Relaxed crystal structures

Bi2MgTiO6 (P21/c), relaxed in r2SCAN:
{"group": "P2_1/c", "cell": {"a": 5.44, "b": 5.672, "c": 9.542, "beta": 125.04}, "sites": [["Bi", "4e", 0.2567, 0.0471, 0.7485], ["Mg", "2a", 0, 0, 0], ["Ti", "2d", 0.5, 0, 0.5], ["O", "4e", 0.159, 1.0294, 0.2567], ["O", "4e", 0.2476, 0.6891, 0.0455], ["O", "4e", 0.3645, 0.208, 0.0493]]}

PbMg(CO3)2 (R32), relaxed in r2SCAN:
{"group": "R32", "cell": {"a": 4.933, "c": 16.67}, "sites": [["Pb", "3a", 0, 0, 0], ["Mg", "3b", 0, 0, 0.5], ["C", "6c", 0, 0, 0.242], ["O", "18f", 0.206, 0.9137, 0.2437]]}

Bi2MgZrO6 (R3), relaxed in r2SCAN:
{"group": "R3", "cell": {"a": 5.743, "c": 14.384}, "sites": [["Bi", "3a", 0, 0, 0], ["Bi", "3a", 0, 0, 0.5035], ["Mg", "3a", 0, 0, 0.2165], ["Zr", "3a", 0, 0, 0.7183], ["O", "9b", 0.4304, 0.0275, 0.9465], ["O", "9b", 0.9766, 0.5624, 0.4471]]}

Pb2MgMoO6 (R3), relaxed in r2SCAN:
{"group": "R3", "cell": {"a": 5.656, "c": 13.809}, "sites": [["Pb", "3a", 0, 0, 0], ["Pb", "3a", 0, 0, 0.5068], ["Mg", "3a", 0, 0, 0.2415], ["Mo", "3a", 0, 0, 0.7393], ["O", "9b", 0.4662, 0.0234, 0.9835], ["O", "9b", 0.0101, 0.5415, 0.4786]]}
